Relaxed structures: P6/mmm YSi2(10-11) on C2/m Zn2V2O7(110)

5 cells of YSi2(10-11) on 4 of Zn2V2O7(110), with [1-10-1] along [1-1-2]; the film is strained by +0.5% and −3.7% in the plane and +2.0% along its normal. The learned potential PET-MAD placed the film on the substrate, for up to three pairs of terminations. DFT then relaxed up to 6 Å on each side of the interface, with the rest of the substrate held and the rest of the film rigid, and the same atoms of each slab alone.

The interface (112 O, 50 Si, 32 V, 25 Y and 32 Zn atoms), relaxed in r2SCAN+rVV10:
251
Lattice="-5.7481 5.263 0 -8.3742 -10.5259 0 0 0 46.08" pbc="T T F"
O -8.771 -8.137 6.657
O -9.551 -2.874 6.657
O -4.584 -2.874 6.657
O -5.364 2.389 6.657
O -11.419 -5.185 6.788
O -6.452 -5.185 6.788
O -7.232 0.078 6.788
O -2.264 0.078 6.788
Zn -12.343 -6.859 7.297
Zn -7.375 -6.859 7.297
Zn -8.156 -1.596 7.297
Zn -3.188 -1.596 7.297
V -9.872 -9.105 7.511
V -10.653 -3.842 7.511
V -5.685 -3.842 7.511
V -6.466 1.421 7.511
O -11.031 -8.069 8.265
O -11.812 -2.806 8.265
O -6.844 -2.806 8.265
O -7.625 2.457 8.265
O -8.925 -9.777 8.827
O -9.705 -4.514 8.827
O -4.738 -4.514 8.827
O -5.518 0.749 8.827
O -7.994 -6.577 9.151
O -8.774 -1.314 9.151
O -3.807 -1.314 9.151
O -4.587 3.949 9.151
V -8.923 -5.475 10.037
V -9.703 -0.213 10.037
V -4.736 -0.213 10.037
V -5.516 5.051 10.037
Zn -6.551 -7.756 10.293
Zn -7.332 -2.493 10.293
Zn -2.364 -2.493 10.293
Zn -3.144 2.77 10.293
O -12.969 -4.298 10.839
O -8.001 -4.298 10.839
O -8.781 0.965 10.839
O -3.814 0.965 10.839
O -10.279 -6.212 10.87
O -5.311 -6.212 10.87
O -6.092 -0.949 10.87
O -1.124 -0.949 10.87
O -7.798 -6.763 11.698
O -8.579 -1.501 11.698
O -3.611 -1.501 11.698
O -4.392 3.762 11.698
O -10.028 -8.661 11.837
O -10.809 -3.398 11.837
O -5.841 -3.398 11.837
O -6.622 1.865 11.837
Zn -11.496 -5.22 12.244
Zn -6.529 -5.22 12.244
Zn -7.309 0.043 12.244
Zn -2.341 0.043 12.244
V -9.11 -7.454 12.604
V -9.89 -2.191 12.604
V -4.923 -2.191 12.604
V -5.703 3.072 12.604
O -10.028 -6.366 13.533
O -10.809 -1.103 13.533
O -5.841 -1.103 13.533
O -6.622 4.16 13.533
O -8.232 -8.352 13.819
O -9.012 -3.089 13.819
O -4.045 -3.089 13.819
O -4.825 2.174 13.819
O -12.184 -5.075 14.105
O -7.216 -5.075 14.105
O -7.997 0.188 14.105
O -3.029 0.188 14.105
V -13.102 -3.987 15.034
V -8.135 -3.987 15.034
V -8.915 1.276 15.034
V -3.948 1.276 15.034
Zn -10.716 -6.221 15.394
Zn -5.748 -6.221 15.394
Zn -6.529 -0.958 15.394
Zn -1.561 -0.958 15.394
O -6.436 -8.043 15.802
O -7.216 -2.78 15.802
O -2.249 -2.78 15.802
O -3.029 2.483 15.802
O -8.68 -9.932 15.958
O -9.46 -4.669 15.958
O -4.492 -4.669 15.958
O -5.273 0.594 15.958
O -11.971 -5.227 16.712
O -7.004 -5.227 16.712
O -7.784 0.036 16.712
O -2.817 0.036 16.712
O -9.248 -7.116 16.868
O -10.028 -1.853 16.868
O -5.061 -1.853 16.868
O -5.841 3.409 16.868
Zn -9.935 -8.938 17.275
Zn -10.716 -3.676 17.275
Zn -5.748 -3.676 17.275
Zn -6.529 1.587 17.275
V -13.297 -5.909 17.635
V -8.329 -5.909 17.635
V -9.11 -0.646 17.635
V -4.142 -0.646 17.635
O -8.467 -10.084 18.564
O -9.248 -4.821 18.564
O -4.28 -4.821 18.564
O -5.061 0.442 18.564
O -12.419 -6.807 18.85
O -7.451 -6.807 18.85
O -8.232 -1.544 18.85
O -3.264 -1.544 18.85
O -11.403 -3.53 19.137
O -6.436 -3.53 19.137
O -7.216 1.733 19.137
O -2.249 1.733 19.137
V -6.574 -7.705 20.065
V -7.354 -2.443 20.065
V -2.387 -2.442 20.065
V -3.167 2.82 20.065
Zn -9.935 -4.676 20.426
Zn -4.968 -4.676 20.426
Zn -5.748 0.587 20.426
Zn -0.78 0.587 20.426
O -10.622 -6.497 20.831
O -5.64 -6.494 20.811
O -6.41 -1.263 20.839
O -1.472 -1.228 20.842
O -7.877 -8.413 21.035
O -8.631 -3.18 21.049
O -3.708 -3.142 20.997
O -4.485 2.095 20.98
O -11.191 -3.632 21.691
O -7.022 1.596 21.712
O -2.045 1.597 21.733
O -6.187 -3.738 21.807
O -13.419 -5.584 21.924
O -8.469 -5.647 22.043
O -9.261 -0.315 22.003
O -4.341 -0.274 22.036
Zn -9.928 -2.15 22.261
Zn -4.998 -2.134 22.322
Zn -5.813 3.163 22.254
Zn -9.195 -7.442 22.384
V -12.551 -4.301 22.601
V -8.38 0.983 22.647
V -3.466 1.055 22.622
V -7.545 -4.391 22.707
O -4.355 2.228 23.497
O -7.774 -8.585 23.641
O -3.54 -3.179 23.577
O -8.421 -3.322 23.696
O -11.466 -5.156 23.75
O -7.441 0.195 23.908
O -6.659 -5.262 24.002
O -2.551 0.277 23.956
O -10.57 -2.116 24.203
O -6.609 3.314 24.166
O -5.683 -1.988 24.253
O -10.031 -7.46 24.353
V -11.005 -6.205 25.018
V -5.555 -6.085 25.021
V -1.838 -0.847 25.016
V -6.387 -0.618 25.012
Zn -5.243 2.348 25.293
Zn -8.689 -8.555 25.385
Zn -9.334 -3.311 25.39
Zn -4.392 -3.022 25.407
O -5.211 0.444 25.623
O -12.557 -6.547 25.815
O -4.474 -5.01 25.796
O -9.954 -5.24 25.998
O -3.076 -1.555 25.985
O -0.963 0.109 26.197
O -7.333 -1.118 26.308
O -6.385 -6.686 26.461
Si -7.423 -7.838 27.318
Y -13.349 -5.703 27.732
Si -9.174 -2.646 27.693
Si -6.769 2.424 27.674
Si -5.104 -2.625 27.839
Si -2.812 2.516 27.752
Y -2.919 -0.439 27.975
Y -5.147 -5.604 28.125
Y -9.348 -5.706 28.169
Y -7.005 -0.471 28.356
Si -7.167 -3.534 28.562
Si -11.278 -3.38 28.58
Si -3.088 -3.441 28.694
Si -9.235 -8.633 28.814
Si -4.819 1.836 28.752
Si -11.27 -4.968 30.256
Si -1.044 0.185 30.322
Si -7.29 -4.983 30.385
Si -4.986 0.267 30.428
Si -8.994 0.319 30.464
Y -9.168 -2.719 30.937
Y -7.374 -7.949 30.973
Y -5.208 -2.746 30.963
Y -6.905 2.517 30.963
Y -2.918 2.552 30.961
Si -13.187 -5.723 31.301
Si -9.321 -5.671 31.329
Si -5.292 -5.712 31.294
Si -7.012 -0.454 31.348
Si -3.017 -0.479 31.312
Si -9.427 -7.225 33.103
Si -11.201 -1.962 33.103
Si -7.227 -1.962 33.103
Si -3.253 -1.962 33.103
Si -5.027 3.301 33.103
Y -11.313 -4.979 33.57
Y -7.339 -4.979 33.57
Y -9.113 0.284 33.57
Y -5.139 0.284 33.57
Y -1.165 0.284 33.57
Si -7.451 -7.994 34.036
Si -9.225 -2.731 34.036
Si -5.251 -2.731 34.036
Si -7.025 2.532 34.036
Si -3.051 2.532 34.036
Si -13.336 -4.328 35.759
Si -9.362 -4.329 35.759
Si -5.388 -4.329 35.759
Si -7.162 0.934 35.759
Si -3.188 0.934 35.759
Y -9.463 -7.35 36.227
Y -11.237 -2.087 36.227
Y -7.263 -2.087 36.227
Y -3.289 -2.087 36.227
Y -5.063 3.176 36.227
Si -11.372 -5.162 36.645
Si -7.398 -5.162 36.645
Si -9.172 0.101 36.645
Si -5.198 0.101 36.645
Si -1.224 0.101 36.645
Si -11.465 -6.508 38.6
Si -7.491 -6.508 38.6
Si -9.265 -1.245 38.6
Si -5.291 -1.244 38.6
Si -1.316 -1.245 38.6
Y -7.618 -9.536 38.705
Y -9.392 -4.273 38.705
Y -5.418 -4.273 38.705
Y -7.192 0.99 38.705
Y -3.218 0.99 38.705
Si -9.498 -7.409 39.472
Si -11.272 -2.146 39.472
Si -7.298 -2.146 39.472
Si -3.324 -2.146 39.472
Si -5.098 3.117 39.472

The strained slab of P6/mmm YSi2(10-11) alone (50 Si and 25 Y atoms), relaxed in r2SCAN+rVV10:
75
Lattice="-5.7481 5.263 0 -8.3742 -10.5259 0 0 0 25.6" pbc="T T F"
Si -7.266 -7.933 6.934
Si -9.04 -2.67 6.934
Si -5.066 -2.67 6.934
Si -6.84 2.592 6.934
Si -2.866 2.592 6.934
Si -9.282 -8.913 7.692
Y -13.124 -5.833 7.652
Y -9.15 -5.833 7.652
Y -5.176 -5.833 7.652
Si -11.056 -3.65 7.692
Si -7.082 -3.65 7.692
Si -3.108 -3.65 7.692
Y -6.95 -0.57 7.652
Y -2.976 -0.57 7.652
Si -4.882 1.613 7.692
Si -11.158 -4.915 9.716
Si -7.184 -4.915 9.716
Si -8.958 0.348 9.716
Si -4.984 0.348 9.716
Si -1.01 0.348 9.716
Y -7.323 -8.001 10.151
Y -9.097 -2.738 10.151
Y -5.123 -2.738 10.151
Y -6.897 2.525 10.151
Y -2.923 2.525 10.151
Si -13.166 -5.767 10.557
Si -9.192 -5.767 10.557
Si -5.218 -5.767 10.557
Si -6.992 -0.504 10.557
Si -3.018 -0.504 10.557
Si -9.377 -7.269 12.337
Si -11.151 -2.006 12.337
Si -7.177 -2.006 12.337
Si -3.203 -2.006 12.337
Si -4.977 3.257 12.337
Y -11.264 -5.022 12.804
Y -7.29 -5.022 12.804
Y -9.064 0.241 12.804
Y -5.09 0.241 12.804
Y -1.116 0.241 12.804
Si -7.401 -8.038 13.27
Si -9.175 -2.775 13.27
Si -5.201 -2.775 13.27
Si -6.975 2.488 13.27
Si -3.001 2.488 13.27
Si -13.286 -4.372 14.993
Si -9.312 -4.372 14.993
Si -5.338 -4.372 14.993
Si -7.112 0.891 14.993
Si -3.138 0.891 14.993
Y -9.413 -7.393 15.461
Y -11.187 -2.13 15.461
Y -7.213 -2.13 15.461
Y -3.239 -2.13 15.461
Y -5.013 3.132 15.461
Si -11.323 -5.205 15.879
Si -7.349 -5.205 15.879
Si -9.123 0.057 15.879
Si -5.149 0.057 15.879
Si -1.175 0.057 15.879
Si -11.415 -6.551 17.833
Si -7.441 -6.551 17.833
Si -9.215 -1.288 17.833
Si -5.241 -1.288 17.833
Si -1.267 -1.288 17.833
Y -13.316 -4.317 17.939
Y -9.342 -4.317 17.939
Y -5.368 -4.317 17.939
Y -7.142 0.946 17.939
Y -3.168 0.946 17.939
Si -9.449 -7.453 18.706
Si -11.223 -2.19 18.706
Si -7.249 -2.19 18.706
Si -3.275 -2.19 18.706
Si -5.049 3.073 18.706
